Relaxed structures from a DFT study of the bcc Mo(110) / 7.1 N atoms per nm² / bcc Mo(110) junction

They can include metastable forms and reference structures, such as a clean host or a free molecule. Learned potentials proposed many of the starting structures, and made any amorphous part.

The stack (Mo80N4), relaxed in r2SCAN under constraints:
84
Lattice="7.7178 0 0 2.5726 7.2764 0 0 0 34" pbc="T T F"
Mo 3.859 0 6.5
Mo 1.286 0.91 6.5
Mo 6.431 1.819 6.5
Mo 3.859 2.729 6.5
Mo 1.286 3.638 6.5
Mo 6.431 4.548 6.5
Mo 3.859 5.457 6.5
Mo 9.004 6.367 6.5
Mo 0 0 8.728
Mo 5.145 0.91 8.728
Mo 2.573 1.819 8.728
Mo 7.718 2.729 8.728
Mo 5.145 3.638 8.728
Mo 2.573 4.548 8.728
Mo 7.718 5.457 8.728
Mo 5.145 6.367 8.728
Mo 1.291 3.637 10.946
Mo 3.857 0.001 10.952
Mo 1.293 0.905 10.95
Mo 6.43 1.821 10.954
Mo 3.862 2.732 10.96
Mo 6.423 4.554 10.957
Mo 3.869 5.453 10.957
Mo 9.005 6.362 10.958
Mo 5.127 0.9 13.17
Mo 2.591 1.799 13.196
Mo 7.717 2.73 13.15
Mo 5.137 3.634 13.205
Mo 2.598 4.535 13.195
Mo 7.71 5.453 13.172
Mo 5.158 6.342 13.239
Mo 2.59 7.251 13.174
Mo 6.39 1.845 15.312
Mo 9.034 3.726 15.343
Mo 9.007 6.431 15.342
Mo 1.27 0.957 15.361
Mo 3.89 2.566 15.516
Mo 6.515 4.415 15.504
Mo 6.443 7.097 15.523
Mo 3.981 5.313 15.574
N 7.295 0.64 16.696
N 2.116 2.417 16.72
N 2.167 5.169 16.711
N 4.706 6.946 16.735
Mo 5.558 0.488 17.908
Mo 8.02 2.273 17.857
Mo 5.486 3.171 17.927
Mo 8.111 5.019 17.915
Mo 2.994 1.155 18.089
Mo 2.967 3.86 18.088
Mo 5.611 5.741 18.119
Mo 3.013 6.629 18.07
Mo 6.843 1.244 20.192
Mo 1.685 3.051 20.236
Mo 6.864 3.952 20.226
Mo 9.41 5.787 20.235
Mo 1.693 0.335 20.257
Mo 4.291 2.133 20.259
Mo 4.284 4.856 20.281
Mo 6.874 6.686 20.261
Mo 5.571 0.309 22.48
Mo 2.996 1.224 22.474
Mo 8.132 2.133 22.474
Mo 5.578 3.032 22.474
Mo 2.992 3.949 22.485
Mo 8.139 4.854 22.471
Mo 5.571 5.765 22.477
Mo 2.99 6.681 22.481
Mo 1.71 0.31 24.703
Mo 6.855 1.22 24.703
Mo 4.283 2.129 24.703
Mo 1.71 3.039 24.703
Mo 6.855 3.948 24.703
Mo 4.283 4.858 24.703
Mo 9.428 5.767 24.703
Mo 6.855 6.677 24.703
Mo 5.569 0.31 26.931
Mo 2.996 1.22 26.931
Mo 8.142 2.129 26.931
Mo 5.569 3.039 26.931
Mo 2.996 3.948 26.931
Mo 8.142 4.858 26.931
Mo 5.569 5.767 26.931
Mo 2.996 6.677 26.931

The stack (Mo80N4), relaxed in r2SCAN under constraints:
84
Lattice="7.7178 0 0 2.5726 7.2764 0 0 0 34" pbc="T T F"
Mo 3.859 0 6.5
Mo 1.286 0.91 6.5
Mo 6.431 1.819 6.5
Mo 3.859 2.729 6.5
Mo 1.286 3.638 6.5
Mo 6.431 4.548 6.5
Mo 3.859 5.457 6.5
Mo 9.004 6.367 6.5
Mo 0 0 8.728
Mo 5.145 0.91 8.728
Mo 2.573 1.819 8.728
Mo 7.718 2.729 8.728
Mo 5.145 3.638 8.728
Mo 2.573 4.548 8.728
Mo 7.718 5.457 8.728
Mo 5.145 6.367 8.728
Mo 6.429 4.543 10.949
Mo 9.01 6.367 10.949
Mo 3.854 0.006 10.958
Mo 1.286 0.909 10.957
Mo 6.434 1.815 10.954
Mo 3.859 2.728 10.957
Mo 1.287 3.638 10.954
Mo 3.86 5.454 10.953
Mo 5.158 0.912 13.17
Mo 2.567 1.827 13.193
Mo 7.731 2.703 13.197
Mo 5.155 3.613 13.212
Mo 2.593 4.528 13.197
Mo 7.721 5.452 13.157
Mo 5.139 6.357 13.169
Mo 2.594 7.257 13.215
Mo 6.431 7.275 15.305
Mo 1.3 3.617 15.359
Mo 6.397 4.568 15.351
Mo 8.996 6.402 15.352
Mo 1.414 0.792 15.546
Mo 6.537 1.813 15.475
Mo 3.925 2.566 15.545
Mo 3.831 5.353 15.479
N 2.171 2.384 16.743
N 7.322 3.333 16.716
N 2.134 5.121 16.719
N 7.285 6.07 16.692
Mo 5.47 0.386 17.889
Mo 5.532 5.888 17.89
Mo 5.626 3.101 17.956
Mo 2.92 6.641 17.96
Mo 3.025 1.179 18.13
Mo 8.179 2.052 18.083
Mo 3.06 3.886 18.085
Mo 8.157 4.837 18.077
Mo 6.863 1.197 20.221
Mo 6.864 3.926 20.238
Mo 4.301 4.841 20.223
Mo 9.443 5.751 20.238
Mo 6.89 6.627 20.243
Mo 1.726 0.266 20.266
Mo 4.318 2.097 20.266
Mo 1.735 3.002 20.278
Mo 5.598 0.268 22.478
Mo 3.03 1.172 22.478
Mo 8.164 2.087 22.487
Mo 5.597 3 22.482
Mo 3.028 3.911 22.486
Mo 8.17 4.816 22.482
Mo 5.598 5.726 22.478
Mo 3.023 6.639 22.481
Mo 1.739 0.269 24.708
Mo 6.884 1.178 24.708
Mo 4.311 2.088 24.708
Mo 1.739 2.997 24.708
Mo 6.884 3.907 24.708
Mo 4.311 4.816 24.708
Mo 9.456 5.726 24.708
Mo 6.884 6.635 24.708
Mo 5.597 0.269 26.936
Mo 3.025 1.178 26.936
Mo 8.17 2.088 26.936
Mo 5.597 2.997 26.936
Mo 3.025 3.907 26.936
Mo 8.17 4.816 26.936
Mo 5.597 5.726 26.936
Mo 3.025 6.635 26.936

The stack (Mo80N4), relaxed in r2SCAN under constraints:
84
Lattice="7.7178 0 0 2.5726 7.2764 0 0 0 34" pbc="T T F"
Mo 3.859 0 6.5
Mo 1.286 0.91 6.5
Mo 6.431 1.819 6.5
Mo 3.859 2.729 6.5
Mo 1.286 3.638 6.5
Mo 6.431 4.548 6.5
Mo 3.859 5.457 6.5
Mo 9.004 6.367 6.5
Mo 0 0 8.728
Mo 5.145 0.91 8.728
Mo 2.573 1.819 8.728
Mo 7.718 2.729 8.728
Mo 5.145 3.638 8.728
Mo 2.573 4.548 8.728
Mo 7.718 5.457 8.728
Mo 5.145 6.367 8.728
Mo 3.855 0.003 10.956
Mo 1.293 0.912 10.954
Mo 6.429 1.819 10.956
Mo 3.854 2.724 10.953
Mo 1.293 3.628 10.956
Mo 6.434 4.545 10.957
Mo 3.859 5.46 10.954
Mo 9.006 6.363 10.957
Mo 0.008 0.006 13.163
Mo 5.142 0.913 13.172
Mo 7.749 2.706 13.195
Mo 5.135 3.637 13.162
Mo 2.584 4.513 13.194
Mo 7.735 5.433 13.183
Mo 5.144 6.372 13.172
Mo 2.592 1.794 13.254
Mo 6.467 1.844 15.331
Mo 6.383 4.565 15.344
Mo 3.822 5.431 15.333
Mo 9.004 6.416 15.345
Mo 1.379 0.767 15.54
Mo 3.962 2.594 15.539
Mo 1.336 3.567 15.525
Mo 6.481 7.205 15.455
N 7.296 0.597 16.715
N 7.312 3.337 16.713
N 4.724 4.235 16.715
N 2.135 5.133 16.717
Mo 5.495 0.427 17.89
Mo 8.111 4.902 17.904
Mo 5.486 5.875 17.89
Mo 2.967 1.264 17.974
Mo 8.161 2.053 18.084
Mo 5.625 3.039 18.097
Mo 3.064 3.905 18.085
Mo 2.98 6.625 18.098
Mo 1.712 3.037 20.246
Mo 6.863 3.957 20.236
Mo 9.416 5.764 20.234
Mo 6.856 6.675 20.175
Mo 1.733 0.28 20.258
Mo 6.867 1.187 20.266
Mo 4.303 2.098 20.257
Mo 4.312 4.833 20.267
Mo 5.582 0.282 22.476
Mo 3.019 1.19 22.474
Mo 8.159 2.107 22.473
Mo 5.588 3.01 22.475
Mo 3.013 3.925 22.472
Mo 8.154 4.842 22.474
Mo 5.593 5.746 22.476
Mo 3.018 6.65 22.474
Mo 1.729 0.284 24.702
Mo 6.874 1.194 24.702
Mo 4.302 2.103 24.702
Mo 1.729 3.013 24.702
Mo 6.874 3.923 24.702
Mo 4.302 4.832 24.702
Mo 9.447 5.742 24.702
Mo 6.874 6.651 24.702
Mo 5.588 0.284 26.93
Mo 3.015 1.194 26.93
Mo 8.16 2.103 26.93
Mo 5.588 3.013 26.93
Mo 3.015 3.923 26.93
Mo 8.16 4.832 26.93
Mo 5.588 5.742 26.93
Mo 3.015 6.651 26.93

The stack (Mo80N4), relaxed in r2SCAN under constraints:
84
Lattice="7.7178 0 0 2.5726 7.2764 0 0 0 34" pbc="T T F"
Mo 3.859 0 6.5
Mo 1.286 0.91 6.5
Mo 6.431 1.819 6.5
Mo 3.859 2.729 6.5
Mo 1.286 3.638 6.5
Mo 6.431 4.548 6.5
Mo 3.859 5.457 6.5
Mo 9.004 6.367 6.5
Mo 0 0 8.728
Mo 5.145 0.91 8.728
Mo 2.573 1.819 8.728
Mo 7.718 2.729 8.728
Mo 5.145 3.638 8.728
Mo 2.573 4.548 8.728
Mo 7.718 5.457 8.728
Mo 5.145 6.367 8.728
Mo 1.286 0.907 10.958
Mo 6.43 1.823 10.951
Mo 3.86 2.73 10.958
Mo 9.001 3.637 10.96
Mo 6.439 4.547 10.956
Mo 3.853 5.467 10.951
Mo 9.001 6.363 10.96
Mo 6.436 7.27 10.96
Mo 5.155 3.66 13.138
Mo 7.703 0.012 13.165
Mo 5.155 0.888 13.187
Mo 2.584 1.801 13.195
Mo 7.727 2.719 13.21
Mo 2.558 4.559 13.177
Mo 7.736 5.443 13.24
Mo 5.167 6.349 13.197
Mo 6.378 1.829 15.317
Mo 3.833 2.801 15.32
Mo 3.866 5.512 15.305
Mo 1.265 0.83 15.469
Mo 1.294 3.566 15.453
Mo 6.49 4.495 15.516
Mo 6.513 7.26 15.459
Mo 9.096 6.234 15.575
N 7.234 0.612 16.71
N 4.718 1.558 16.688
N 4.726 4.32 16.693
Mo 2.774 1.574 17.581
Mo 2.898 4.17 17.822
Mo 8.012 2.241 17.88
Mo 5.517 5.904 17.903
Mo 8.054 4.926 17.96
Mo 5.552 0.294 18.073
Mo 5.548 3.093 18.067
Mo 2.982 6.73 18.097
N 3.607 0.416 18.996
Mo 1.783 0.339 20.145
Mo 4.277 2.093 20.172
Mo 1.709 3.069 20.154
Mo 6.867 3.907 20.238
Mo 4.327 4.815 20.233
Mo 6.903 1.197 20.268
Mo 9.501 5.741 20.251
Mo 6.993 6.511 20.387
Mo 3.047 3.901 22.447
Mo 5.629 0.275 22.484
Mo 3.048 1.18 22.472
Mo 8.206 2.089 22.456
Mo 5.617 2.998 22.457
Mo 8.22 4.783 22.508
Mo 5.609 5.724 22.481
Mo 3.06 6.64 22.454
Mo 1.765 0.267 24.698
Mo 6.911 1.177 24.698
Mo 4.338 2.086 24.698
Mo 1.765 2.996 24.698
Mo 6.911 3.905 24.698
Mo 4.338 4.815 24.698
Mo 9.483 5.724 24.698
Mo 6.911 6.634 24.698
Mo 5.624 0.267 26.926
Mo 3.052 1.177 26.926
Mo 8.197 2.086 26.926
Mo 5.624 2.996 26.926
Mo 3.052 3.905 26.926
Mo 8.197 4.815 26.926
Mo 5.624 5.724 26.926
Mo 3.052 6.634 26.926

The stack (Mo80N4), relaxed in r2SCAN under constraints:
84
Lattice="7.7178 0 0 2.5726 7.2764 0 0 0 34" pbc="T T F"
Mo 3.859 0 6.5
Mo 1.286 0.91 6.5
Mo 6.431 1.819 6.5
Mo 3.859 2.729 6.5
Mo 1.286 3.638 6.5
Mo 6.431 4.548 6.5
Mo 3.859 5.457 6.5
Mo 9.004 6.367 6.5
Mo 0 0 8.728
Mo 5.145 0.91 8.728
Mo 2.573 1.819 8.728
Mo 7.718 2.729 8.728
Mo 5.145 3.638 8.728
Mo 2.573 4.548 8.728
Mo 7.718 5.457 8.728
Mo 5.145 6.367 8.728
Mo 1.294 0.904 10.948
Mo 6.436 4.541 10.948
Mo 3.854 0.007 10.958
Mo 6.424 1.826 10.958
Mo 3.861 2.728 10.957
Mo 1.287 3.642 10.958
Mo 3.855 5.457 10.958
Mo 9.008 6.364 10.954
Mo 7.708 0.01 13.182
Mo 5.13 0.928 13.211
Mo 2.57 1.848 13.207
Mo 7.723 2.707 13.153
Mo 5.117 3.65 13.21
Mo 2.582 4.535 13.198
Mo 7.711 5.467 13.182
Mo 5.163 6.354 13.154
Mo 1.326 0.871 15.28
Mo 6.457 4.5 15.281
Mo 9.072 6.272 15.322
Mo 3.835 0.123 15.49
Mo 6.321 1.878 15.492
Mo 3.778 2.845 15.516
Mo 8.903 3.667 15.502
Mo 3.859 5.564 15.505
N 5.621 0.233 16.692
N 8.046 1.959 16.652
N 5.758 5.801 16.653
Mo 2.013 2.002 17.828
Mo 5.16 4.23 17.83
Mo 7.376 0.282 17.859
Mo 2.363 4.837 17.93
Mo 7.568 5.871 17.856
Mo 4.777 1.432 18.098
N 3.601 3.096 18.118
Mo 7.409 3.205 18.112
Mo 4.794 6.816 18.113
Mo 3.556 0.396 20.222
Mo 6.158 2.236 20.223
Mo 3.542 3.177 20.191
Mo 8.7 4.078 20.225
Mo 3.543 5.891 20.226
Mo 8.713 6.78 20.189
Mo 0.97 1.349 20.253
Mo 6.123 4.992 20.252
Mo 4.838 1.341 22.45
Mo 7.413 0.428 22.455
Mo 2.269 2.245 22.453
Mo 7.413 3.165 22.465
Mo 4.844 4.067 22.453
Mo 2.265 4.98 22.453
Mo 7.417 5.887 22.454
Mo 4.834 6.798 22.464
Mo 3.554 0.43 24.682
Mo 0.981 1.34 24.682
Mo 6.126 2.249 24.682
Mo 3.554 3.159 24.682
Mo 8.699 4.069 24.682
Mo 6.126 4.978 24.682
Mo 3.554 5.888 24.682
Mo 8.699 6.797 24.682
Mo 7.413 0.43 26.91
Mo 4.84 1.34 26.91
Mo 2.267 2.249 26.91
Mo 7.413 3.159 26.91
Mo 4.84 4.069 26.91
Mo 2.267 4.978 26.91
Mo 7.413 5.888 26.91
Mo 4.84 6.797 26.91

The stack (Mo80N4), relaxed in r2SCAN under constraints:
84
Lattice="7.7178 0 0 2.5726 7.2764 0 0 0 34" pbc="T T F"
Mo 3.859 0 6.5
Mo 1.286 0.91 6.5
Mo 6.431 1.819 6.5
Mo 3.859 2.729 6.5
Mo 1.286 3.638 6.5
Mo 6.431 4.548 6.5
Mo 3.859 5.457 6.5
Mo 9.004 6.367 6.5
Mo 0 0 8.728
Mo 5.145 0.91 8.728
Mo 2.573 1.819 8.728
Mo 7.718 2.729 8.728
Mo 5.145 3.638 8.728
Mo 2.573 4.548 8.728
Mo 7.718 5.457 8.728
Mo 5.145 6.367 8.728
Mo 1.283 0.912 10.947
Mo 3.856 2.731 10.947
Mo 6.429 4.55 10.947
Mo 9.001 6.369 10.947
Mo 6.436 1.814 10.962
Mo 1.291 3.633 10.962
Mo 3.863 5.453 10.962
Mo 6.436 7.272 10.962
Mo 5.146 0.911 13.174
Mo 2.584 1.803 13.203
Mo 7.718 2.73 13.174
Mo 5.156 3.622 13.203
Mo 2.573 4.549 13.174
Mo 7.729 5.441 13.203
Mo 5.146 6.368 13.174
Mo 2.584 7.26 13.203
Mo 1.281 0.913 15.314
Mo 3.853 2.732 15.314
Mo 6.426 4.551 15.314
Mo 8.998 6.37 15.314
Mo 6.495 1.739 15.535
Mo 1.35 3.558 15.535
Mo 3.922 5.377 15.535
Mo 6.495 7.196 15.535
N 4.707 1.532 16.723
N 7.279 3.351 16.723
N 2.134 5.17 16.723
N 4.707 6.989 16.723
Mo 2.919 1.325 17.912
Mo 5.491 3.144 17.912
Mo 8.064 4.963 17.912
Mo 2.919 6.782 17.912
Mo 5.56 0.331 18.133
Mo 8.133 2.15 18.133
Mo 2.988 3.97 18.133
Mo 5.56 5.789 18.133
Mo 6.83 1.26 20.244
Mo 1.685 3.08 20.244
Mo 4.257 4.899 20.244
Mo 6.83 6.718 20.244
Mo 1.696 0.333 20.273
Mo 4.268 2.153 20.273
Mo 6.841 3.972 20.273
Mo 9.413 5.791 20.273
Mo 5.558 0.332 22.5
Mo 2.978 1.249 22.485
Mo 8.13 2.151 22.5
Mo 5.55 3.068 22.485
Mo 2.985 3.971 22.5
Mo 8.123 4.887 22.485
Mo 5.558 5.79 22.5
Mo 2.978 6.706 22.485
Mo 1.695 0.335 24.719
Mo 6.84 1.245 24.719
Mo 4.268 2.154 24.719
Mo 1.695 3.064 24.719
Mo 6.84 3.973 24.719
Mo 4.268 4.883 24.719
Mo 9.413 5.793 24.719
Mo 6.84 6.702 24.719
Mo 5.554 0.335 26.947
Mo 2.982 1.245 26.947
Mo 8.127 2.154 26.947
Mo 5.554 3.064 26.947
Mo 2.982 3.973 26.947
Mo 8.127 4.883 26.947
Mo 5.554 5.793 26.947
Mo 2.982 6.702 26.947

The stack (Mo79N4), relaxed in r2SCAN under constraints:
83
Lattice="7.7178 0 0 2.5726 7.2764 0 0 0 34" pbc="T T F"
Mo 3.859 0 6.5
Mo 1.286 0.91 6.5
Mo 6.431 1.819 6.5
Mo 3.859 2.729 6.5
Mo 1.286 3.638 6.5
Mo 6.431 4.548 6.5
Mo 3.859 5.457 6.5
Mo 9.004 6.367 6.5
Mo 0 0 8.728
Mo 5.145 0.91 8.728
Mo 2.573 1.819 8.728
Mo 7.718 2.729 8.728
Mo 5.145 3.638 8.728
Mo 2.573 4.548 8.728
Mo 7.718 5.457 8.728
Mo 5.145 6.367 8.728
Mo 1.285 0.914 10.951
Mo 6.429 1.824 10.956
Mo 3.86 2.735 10.954
Mo 1.289 3.633 10.963
Mo 6.422 4.548 10.954
Mo 3.868 5.447 10.954
Mo 8.998 6.368 10.951
Mo 6.436 7.274 10.961
Mo 2.578 7.269 13.147
Mo 5.119 0.935 13.175
Mo 2.602 1.823 13.19
Mo 7.703 2.764 13.174
Mo 5.159 3.62 13.239
Mo 2.586 4.531 13.19
Mo 7.703 5.434 13.187
Mo 5.159 6.349 13.19
Mo 1.238 1.023 15.249
Mo 8.912 6.454 15.249
Mo 6.479 1.755 15.438
Mo 3.911 5.385 15.433
Mo 1.397 3.632 15.465
Mo 6.404 7.166 15.472
Mo 3.961 2.64 15.582
Mo 6.48 4.418 15.583
N 2.158 5.358 16.625
N 4.518 7.024 16.626
Mo 5.282 0.831 17.725
Mo 2.513 1.397 17.73
Mo 7.752 2.574 17.727
Mo 8.129 5.373 17.727
N 4.193 2.546 17.797
N 6.489 4.168 17.797
Mo 2.722 7.062 17.755
Mo 3.006 4.119 17.927
Mo 5.395 5.805 17.931
Mo 1.481 0.626 20.021
Mo 6.656 1.498 20.028
Mo 4.115 2.404 19.962
Mo 1.488 3.342 19.995
Mo 6.646 4.193 19.964
Mo 9.2 6.084 20.021
Mo 6.64 6.983 19.993
Mo 4.046 5.189 20.069
Mo 5.349 0.611 22.234
Mo 2.787 1.523 22.232
Mo 7.927 2.434 22.235
Mo 5.352 3.339 22.221
Mo 2.777 4.237 22.236
Mo 7.918 5.153 22.233
Mo 5.366 6.068 22.236
Mo 2.773 6.986 22.256
Mo 1.493 0.612 24.461
Mo 6.638 1.522 24.461
Mo 4.065 2.431 24.461
Mo 1.493 3.341 24.461
Mo 6.638 4.25 24.461
Mo 4.065 5.16 24.461
Mo 9.21 6.07 24.461
Mo 6.638 6.979 24.461
Mo 5.352 0.612 26.689
Mo 2.779 1.522 26.689
Mo 7.924 2.431 26.689
Mo 5.352 3.341 26.689
Mo 2.779 4.25 26.689
Mo 7.924 5.16 26.689
Mo 5.352 6.07 26.689
Mo 2.779 6.979 26.689

The stack (Mo80N4), relaxed in r2SCAN under constraints:
84
Lattice="7.7178 0 0 2.5726 7.2764 0 0 0 34" pbc="T T F"
Mo 3.859 0 6.5
Mo 1.286 0.91 6.5
Mo 6.431 1.819 6.5
Mo 3.859 2.729 6.5
Mo 1.286 3.638 6.5
Mo 6.431 4.548 6.5
Mo 3.859 5.457 6.5
Mo 9.004 6.367 6.5
Mo 0 0 8.728
Mo 5.145 0.91 8.728
Mo 2.573 1.819 8.728
Mo 7.718 2.729 8.728
Mo 5.145 3.638 8.728
Mo 2.573 4.548 8.728
Mo 7.718 5.457 8.728
Mo 5.145 6.367 8.728
Mo 3.858 2.728 10.94
Mo 1.285 3.635 10.946
Mo 9.001 6.372 10.943
Mo 1.279 0.906 10.963
Mo 6.439 1.814 10.953
Mo 6.429 4.56 10.968
Mo 3.865 5.461 10.962
Mo 6.426 7.274 10.963
Mo 2.545 4.558 13.134
Mo 5.172 0.909 13.168
Mo 2.556 1.819 13.175
Mo 7.724 2.724 13.191
Mo 5.149 3.624 13.172
Mo 7.743 5.46 13.185
Mo 5.128 6.412 13.243
Mo 2.581 7.269 13.209
Mo 3.77 2.781 15.266
Mo 6.359 4.687 15.321
Mo 4.221 0.195 15.522
Mo 1.341 0.818 15.55
Mo 6.602 1.794 15.464
Mo 8.924 3.508 15.477
Mo 3.601 5.23 15.465
Mo 9.03 6.262 15.484
N 5.201 6.371 15.477
N 4.861 1.815 16.666
N 7.156 3.436 16.666
N 1.551 0.614 17.848
Mo 3.118 1.751 17.809
Mo 2.728 4.263 17.847
Mo 5.323 6.106 17.783
Mo 5.42 3.461 17.868
Mo 7.811 5.078 17.856
Mo 2.516 6.763 17.866
Mo 8.068 2.267 18.01
Mo 5.408 0.461 18.065
Mo 1.567 0.532 20.086
Mo 1.542 3.314 20.149
Mo 6.674 4.209 20.14
Mo 4.099 5.121 20.12
Mo 6.663 1.481 20.158
Mo 4.113 2.408 20.163
Mo 9.249 5.99 20.198
Mo 6.668 6.916 20.154
Mo 5.391 0.565 22.391
Mo 2.813 1.469 22.367
Mo 7.976 2.377 22.361
Mo 5.386 3.3 22.377
Mo 2.823 4.199 22.387
Mo 7.957 5.112 22.384
Mo 5.385 6.016 22.367
Mo 2.823 6.934 22.368
Mo 1.532 0.564 24.602
Mo 6.677 1.474 24.602
Mo 4.104 2.384 24.602
Mo 1.532 3.293 24.602
Mo 6.677 4.203 24.602
Mo 4.104 5.112 24.602
Mo 9.249 6.022 24.602
Mo 6.677 6.931 24.602
Mo 5.391 0.564 26.83
Mo 2.818 1.474 26.83
Mo 7.963 2.384 26.83
Mo 5.391 3.293 26.83
Mo 2.818 4.203 26.83
Mo 7.963 5.112 26.83
Mo 5.391 6.022 26.83
Mo 2.818 6.931 26.83

The stack (Mo79N4), relaxed in r2SCAN under constraints:
83
Lattice="7.7178 0 0 2.5726 7.2764 0 0 0 34" pbc="T T F"
Mo 3.859 0 6.5
Mo 1.286 0.91 6.5
Mo 6.431 1.819 6.5
Mo 3.859 2.729 6.5
Mo 1.286 3.638 6.5
Mo 6.431 4.548 6.5
Mo 3.859 5.457 6.5
Mo 9.004 6.367 6.5
Mo 0 0 8.728
Mo 5.145 0.91 8.728
Mo 2.573 1.819 8.728
Mo 7.718 2.729 8.728
Mo 5.145 3.638 8.728
Mo 2.573 4.548 8.728
Mo 7.718 5.457 8.728
Mo 5.145 6.367 8.728
Mo 6.432 4.542 10.947
Mo 9.01 6.363 10.947
Mo 3.852 0.008 10.959
Mo 1.286 0.908 10.959
Mo 6.434 1.816 10.955
Mo 3.86 2.729 10.96
Mo 1.288 3.636 10.956
Mo 3.859 5.454 10.955
Mo 5.158 0.902 13.163
Mo 2.565 1.831 13.198
Mo 7.728 2.709 13.2
Mo 5.156 3.612 13.208
Mo 2.588 4.532 13.202
Mo 7.717 5.459 13.15
Mo 5.148 6.353 13.161
Mo 2.594 7.257 13.211
Mo 3.843 0.023 15.332
Mo 6.494 1.79 15.441
Mo 8.987 3.662 15.394
Mo 6.457 4.596 15.393
Mo 3.868 5.388 15.443
Mo 8.948 6.353 15.394
Mo 1.396 0.818 15.507
Mo 3.907 2.589 15.511
N 2.142 2.426 16.743
N 7.24 3.254 16.655
N 2.238 5.17 16.654
N 7.298 6.05 16.702
Mo 5.458 0.338 17.865
Mo 5.564 3.104 17.902
Mo 5.584 5.882 17.87
Mo 2.934 6.7 17.905
Mo 8.168 2.119 18.034
Mo 2.994 3.918 18.039
Mo 3.018 1.186 18.079
Mo 6.833 1.232 20.149
Mo 4.276 4.881 20.149
Mo 1.709 0.297 20.209
Mo 4.293 2.121 20.21
Mo 1.696 3.054 20.194
Mo 6.84 3.963 20.159
Mo 9.411 5.787 20.159
Mo 6.875 6.646 20.191
Mo 5.572 0.307 22.41
Mo 2.999 1.213 22.407
Mo 8.138 2.122 22.41
Mo 5.575 3.047 22.391
Mo 3.001 3.947 22.409
Mo 8.142 4.853 22.404
Mo 5.569 5.763 22.41
Mo 2.983 6.672 22.39
Mo 1.71 0.307 24.631
Mo 6.855 1.217 24.631
Mo 4.282 2.126 24.631
Mo 1.71 3.036 24.631
Mo 6.855 3.945 24.631
Mo 4.282 4.855 24.631
Mo 9.428 5.764 24.631
Mo 6.855 6.674 24.631
Mo 5.569 0.307 26.859
Mo 2.996 1.217 26.859
Mo 8.141 2.126 26.859
Mo 5.569 3.036 26.859
Mo 2.996 3.945 26.859
Mo 8.141 4.855 26.859
Mo 5.569 5.764 26.859
Mo 2.996 6.674 26.859

The stack (Mo79N4), relaxed in r2SCAN under constraints:
83
Lattice="7.7178 0 0 2.5726 7.2764 0 0 0 34" pbc="T T F"
Mo 3.859 0 6.5
Mo 1.286 0.91 6.5
Mo 6.431 1.819 6.5
Mo 3.859 2.729 6.5
Mo 1.286 3.638 6.5
Mo 6.431 4.548 6.5
Mo 3.859 5.457 6.5
Mo 9.004 6.367 6.5
Mo 0 0 8.728
Mo 5.145 0.91 8.728
Mo 2.573 1.819 8.728
Mo 7.718 2.729 8.728
Mo 5.145 3.638 8.728
Mo 2.573 4.548 8.728
Mo 7.718 5.457 8.728
Mo 5.145 6.367 8.728
Mo 1.283 0.914 10.942
Mo 6.432 4.549 10.948
Mo 9.008 6.362 10.948
Mo 3.867 0.001 10.97
Mo 6.439 1.813 10.954
Mo 3.855 2.732 10.952
Mo 8.996 3.638 10.969
Mo 3.853 5.458 10.953
Mo 5.169 0.886 13.177
Mo 2.55 1.823 13.158
Mo 7.725 2.701 13.207
Mo 5.169 3.627 13.168
Mo 2.559 4.557 13.184
Mo 7.742 5.453 13.19
Mo 5.118 6.375 13.15
Mo 2.575 7.264 13.208
Mo 3.8 0.061 15.312
Mo 3.842 2.755 15.279
Mo 6.439 4.631 15.304
Mo 1.209 0.783 15.469
Mo 1.322 3.514 15.483
Mo 3.929 5.348 15.465
Mo 9.113 6.28 15.531
N 7.257 0.639 16.66
N 4.612 1.577 16.677
N 7.275 3.438 16.691
N 7.318 6.15 16.668
Mo 5.428 3.203 17.719
Mo 5.594 0.347 17.945
Mo 2.928 1.413 17.859
Mo 2.894 4.107 17.878
Mo 5.525 5.976 17.86
Mo 8.053 2.094 17.963
Mo 8.095 4.817 18.023
Mo 3.012 6.671 18.033
Mo 4.246 2.197 20.119
Mo 4.267 4.896 20.142
Mo 1.693 0.369 20.191
Mo 6.81 1.286 20.176
Mo 1.688 3.083 20.184
Mo 6.807 4.001 20.167
Mo 9.398 5.819 20.209
Mo 6.809 6.739 20.156
Mo 5.534 0.359 22.406
Mo 2.968 1.258 22.401
Mo 8.111 2.177 22.4
Mo 5.529 3.084 22.397
Mo 2.975 3.982 22.396
Mo 8.107 4.9 22.405
Mo 5.537 5.808 22.394
Mo 2.967 6.713 22.396
Mo 1.681 0.353 24.626
Mo 6.826 1.262 24.626
Mo 4.253 2.172 24.626
Mo 1.681 3.081 24.626
Mo 6.826 3.991 24.626
Mo 4.253 4.9 24.626
Mo 9.398 5.81 24.626
Mo 6.826 6.719 24.626
Mo 5.539 0.353 26.854
Mo 2.967 1.262 26.854
Mo 8.112 2.172 26.854
Mo 5.539 3.081 26.854
Mo 2.967 3.991 26.854
Mo 8.112 4.9 26.854
Mo 5.539 5.81 26.854
Mo 2.967 6.719 26.854
